Relaxed structures: Fm-3m Rh2P(100) on P-31m Ta2N(0001)

5 cells of Rh2P(100) on 3 of Ta2N(0001), with [001] along [11-20]; the film is strained by −0.2% and −4.0% in the plane and +1.0% along its normal. The learned potential PET-MAD placed the film on the substrate, for up to three pairs of terminations. DFT then relaxed up to 6 Å on each side of the interface, with the rest of the substrate held and the rest of the film rigid, and the same atoms of each slab alone.

The interface (27 N, 25 P, 50 Rh and 54 Ta atoms), relaxed in r2SCAN+rVV10:
156
Lattice="5.2791 0 0 -2.6396 13.7156 0 0 0 40.96" pbc="T T F"
N 2.641 1.526 6.659
N 0.004 3.047 6.656
N 0.001 6.098 6.659
N 2.643 7.619 6.656
N 2.641 10.67 6.659
N 0.004 12.19 6.656
Ta 1.799 0.001 7.604
Ta 4.38 1.562 7.606
Ta 1.743 3.018 7.604
Ta -0.84 4.573 7.604
Ta 1.741 6.134 7.606
Ta -0.897 7.59 7.604
Ta 1.799 9.145 7.604
Ta -0.899 10.706 7.606
Ta 1.743 12.162 7.604
N 0.003 0.003 8.836
N 2.642 4.575 8.836
N 0.003 9.147 8.836
Ta 0.882 1.527 10.023
Ta 3.521 3.044 10.019
Ta 0.879 4.571 10.02
Ta 3.522 6.098 10.023
Ta 0.881 7.616 10.019
Ta 3.518 9.142 10.02
Ta 0.882 10.67 10.023
Ta -1.758 12.188 10.019
Ta 0.879 13.714 10.02
N 2.64 1.526 11.26
N 0 3.049 11.259
N 0.001 6.098 11.26
N 2.639 7.621 11.259
N 2.64 10.67 11.26
N 0 12.193 11.259
Ta 1.76 0 12.513
Ta 4.399 1.524 12.513
Ta 1.76 3.048 12.513
Ta -0.88 4.572 12.513
Ta 1.76 6.096 12.513
Ta -0.88 7.62 12.513
Ta 1.76 9.144 12.513
Ta -0.88 10.668 12.513
Ta 1.76 12.191 12.513
N 0 0 13.726
N 2.64 4.572 13.726
N 0 9.144 13.726
Ta 3.529 0.001 14.94
Ta 0.88 1.522 14.932
Ta 3.519 3.046 14.927
Ta 0.876 4.572 14.928
Ta 3.519 6.099 14.928
Ta 0.88 7.624 14.932
Ta -1.751 9.145 14.94
Ta 0.898 10.668 14.933
Ta -1.742 12.193 14.933
N 2.647 1.529 16.179
N -0.011 3.049 16.169
N -0.011 6.096 16.168
N 2.648 7.616 16.179
N 2.655 10.659 16.185
N 0.016 12.201 16.185
Ta 1.78 0.016 17.437
Ta 4.417 1.525 17.425
Ta 1.741 3.058 17.413
Ta 4.38 4.572 17.415
Ta 1.741 6.087 17.412
Ta -0.861 7.62 17.424
Ta 1.782 9.128 17.439
Ta -0.849 10.683 17.423
Ta 1.791 12.177 17.423
N 0.017 0.012 18.607
N 2.614 4.573 18.635
N 0.017 9.133 18.608
Ta 3.436 2.956 19.764
Ta 0.805 4.575 19.837
Ta 3.437 6.19 19.763
Ta 3.485 9.263 19.803
Ta 0.847 13.598 19.801
Ta 0.827 1.571 19.928
Ta 0.827 7.581 19.931
Ta 0.92 10.62 19.86
Ta -1.719 12.244 19.861
Rh -0.435 3.134 21.886
Rh 2.17 3.211 21.943
Rh 2.168 5.947 21.94
Rh -0.437 6.021 21.887
Rh 4.768 0.365 21.957
Rh 2.117 0.57 21.959
Rh 2.111 8.586 21.964
Rh -0.515 8.791 21.961
Rh 2.645 11.153 21.957
Rh 0.003 11.713 21.956
P 0.85 4.58 23.333
P 3.516 1.831 23.382
P 3.514 7.327 23.382
P 0.895 10.054 23.366
P -1.743 12.821 23.364
Rh 2.209 0.465 24.748
Rh -0.444 3.213 24.718
Rh 2.196 3.215 24.732
Rh -0.445 5.948 24.719
Rh 2.194 5.944 24.73
Rh -0.431 11.441 24.732
Rh 2.208 11.435 24.731
Rh 4.849 0.463 24.753
Rh -0.431 8.697 24.752
Rh 2.208 8.696 24.751
P 0.884 1.846 26.134
P 3.519 4.581 26.136
P 0.884 7.314 26.135
P -1.755 10.072 26.14
P 0.885 12.805 26.139
Rh 2.203 0.466 27.522
Rh 4.842 0.466 27.522
Rh -0.437 3.209 27.522
Rh 2.202 3.209 27.522
Rh -0.437 5.952 27.522
Rh 2.203 5.952 27.522
Rh -0.437 8.695 27.522
Rh 2.203 8.695 27.522
Rh -0.437 11.438 27.522
Rh 2.202 11.438 27.522
P 3.522 1.837 28.909
P 0.883 4.581 28.909
P 3.522 7.324 28.909
P 0.883 10.067 28.909
P -1.757 12.81 28.909
Rh 2.203 0.465 30.281
Rh 4.842 0.465 30.281
Rh -0.437 3.208 30.281
Rh 2.202 3.208 30.281
Rh -0.437 5.952 30.281
Rh 2.203 5.951 30.281
Rh -0.437 8.694 30.281
Rh 2.202 8.695 30.281
Rh -0.437 11.438 30.281
Rh 2.203 11.437 30.281
P 0.883 1.838 31.671
P 3.523 4.582 31.671
P 0.883 7.325 31.671
P -1.756 10.068 31.671
P 0.883 12.811 31.671
Rh 2.204 0.467 33.059
Rh 4.843 0.467 33.059
Rh -0.436 3.21 33.059
Rh 2.204 3.21 33.059
Rh -0.436 5.953 33.059
Rh 2.204 5.953 33.059
Rh -0.436 8.696 33.059
Rh 2.204 8.697 33.059
Rh -0.436 11.44 33.059
Rh 2.204 11.44 33.059
P 3.523 1.838 34.325
P 0.884 4.581 34.325
P 3.523 7.324 34.325
P 0.884 10.067 34.325
P -1.756 12.81 34.325

The slab of P-31m Ta2N(0001) alone (27 N and 54 Ta atoms), relaxed in r2SCAN+rVV10:
81
Lattice="5.2791 0 0 -2.6396 13.7156 0 0 0 26.88" pbc="T T F"
N 2.641 1.526 6.878
N 0.004 3.047 6.875
N 0.001 6.098 6.878
N 2.643 7.619 6.875
N 2.641 10.67 6.878
N 0.004 12.19 6.875
Ta 1.799 0.001 7.824
Ta 4.38 1.562 7.825
Ta 1.743 3.018 7.823
Ta -0.84 4.573 7.824
Ta 1.741 6.134 7.825
Ta -0.897 7.59 7.823
Ta 1.799 9.145 7.824
Ta -0.899 10.706 7.825
Ta 1.743 12.162 7.823
N 0.003 0.003 9.056
N 2.642 4.575 9.056
N 0.003 9.147 9.056
Ta 0.882 1.527 10.242
Ta 3.521 3.044 10.239
Ta 0.879 4.571 10.239
Ta 3.522 6.098 10.242
Ta 0.881 7.616 10.239
Ta 3.518 9.142 10.239
Ta 0.882 10.67 10.242
Ta -1.758 12.188 10.239
Ta 0.879 13.714 10.239
N 2.64 1.526 11.479
N 0 3.049 11.479
N 0.001 6.098 11.479
N 2.639 7.621 11.479
N 2.64 10.67 11.479
N 0 12.193 11.479
Ta 1.76 0 12.732
Ta 4.399 1.524 12.732
Ta 1.76 3.048 12.732
Ta -0.88 4.572 12.732
Ta 1.76 6.096 12.732
Ta -0.88 7.62 12.732
Ta 1.76 9.144 12.732
Ta -0.88 10.668 12.732
Ta 1.76 12.191 12.732
N 0 0 13.945
N 2.64 4.572 13.945
N 0 9.144 13.945
Ta 3.522 0.001 15.157
Ta 0.881 1.526 15.152
Ta 3.521 3.048 15.151
Ta 0.882 4.573 15.157
Ta 3.521 6.098 15.152
Ta 0.881 7.62 15.152
Ta -1.757 9.145 15.157
Ta 0.881 10.67 15.152
Ta -1.758 12.192 15.152
N 2.64 1.526 16.403
N 0 3.047 16.402
N 0 6.098 16.403
N 2.639 7.619 16.402
N 2.64 10.669 16.403
N 0 12.191 16.402
Ta 1.746 0 17.637
Ta 4.408 1.514 17.64
Ta 1.768 3.059 17.638
Ta 4.385 4.572 17.637
Ta 1.768 6.086 17.639
Ta -0.871 7.631 17.639
Ta 1.746 9.144 17.637
Ta -0.871 10.658 17.64
Ta 1.768 12.203 17.639
N 5.277 0 18.88
N 2.637 4.572 18.88
N -0.002 9.143 18.88
Ta 0.914 1.587 20.011
Ta 3.551 2.979 20.007
Ta 0.779 4.57 19.991
Ta 3.552 6.159 20.011
Ta 0.912 7.552 20.007
Ta 3.42 9.142 19.992
Ta 0.913 10.731 20.011
Ta -1.727 12.123 20.007
Ta 0.781 13.714 19.992

The strained slab of Fm-3m Rh2P(100) alone (25 P and 50 Rh atoms), relaxed in r2SCAN+rVV10:
75
Lattice="5.2791 0 0 -2.6396 13.7156 0 0 0 25.6" pbc="T T F"
Rh 4.488 0.074 6.689
Rh 1.833 0.705 6.681
Rh -0.09 2.79 6.663
Rh 2.512 3.28 6.676
Rh 2.517 5.88 6.676
Rh -0.085 6.367 6.666
Rh 1.83 8.452 6.683
Rh -0.791 9.089 6.689
Rh 2.536 11.117 6.675
Rh -0.102 11.762 6.675
P 0.908 4.579 7.814
P 0.884 10.092 7.95
P -1.757 12.785 7.949
P 3.568 1.785 7.957
P 3.571 7.375 7.957
Rh -0.393 3.21 9.324
Rh 2.238 3.215 9.343
Rh 2.237 5.945 9.341
Rh -0.393 5.951 9.326
Rh 4.868 0.45 9.365
Rh 2.222 0.47 9.356
Rh -0.41 8.711 9.364
Rh 2.223 8.689 9.358
Rh 2.222 11.423 9.364
Rh -0.417 11.452 9.364
P 0.912 1.852 10.729
P 3.557 4.58 10.713
P 0.912 7.307 10.73
P -1.732 10.063 10.744
P 0.907 12.812 10.744
Rh 2.231 0.465 12.112
Rh 4.87 0.465 12.112
Rh -0.409 3.208 12.112
Rh 2.231 3.208 12.112
Rh -0.409 5.951 12.112
Rh 2.231 5.951 12.112
Rh -0.409 8.694 12.112
Rh 2.231 8.694 12.112
Rh -0.409 11.437 12.112
Rh 2.231 11.437 12.112
P 3.551 1.836 13.5
P 0.911 4.58 13.5
P 3.551 7.323 13.5
P 0.911 10.066 13.5
P -1.728 12.809 13.5
Rh 2.231 0.464 14.871
Rh 4.87 0.464 14.871
Rh -0.408 3.207 14.871
Rh 2.23 3.207 14.871
Rh 2.231 5.95 14.871
Rh -0.409 5.95 14.871
Rh -0.408 8.693 14.871
Rh 2.23 8.694 14.871
Rh -0.409 11.437 14.871
Rh 2.231 11.436 14.871
P 0.912 1.837 16.262
P 3.551 4.58 16.262
P 0.912 7.324 16.262
P -1.728 10.067 16.262
P 0.912 12.81 16.262
Rh 2.232 0.466 17.649
Rh 4.871 0.466 17.65
Rh -0.407 3.209 17.649
Rh 2.232 3.209 17.65
Rh -0.408 5.952 17.65
Rh 2.232 5.952 17.649
Rh -0.407 8.695 17.649
Rh 2.232 8.695 17.65
Rh -0.408 11.439 17.65
Rh 2.232 11.439 17.649
P 3.552 1.837 18.915
P 0.912 4.58 18.915
P 3.552 7.323 18.915
P 0.912 10.066 18.915
P -1.728 12.809 18.915
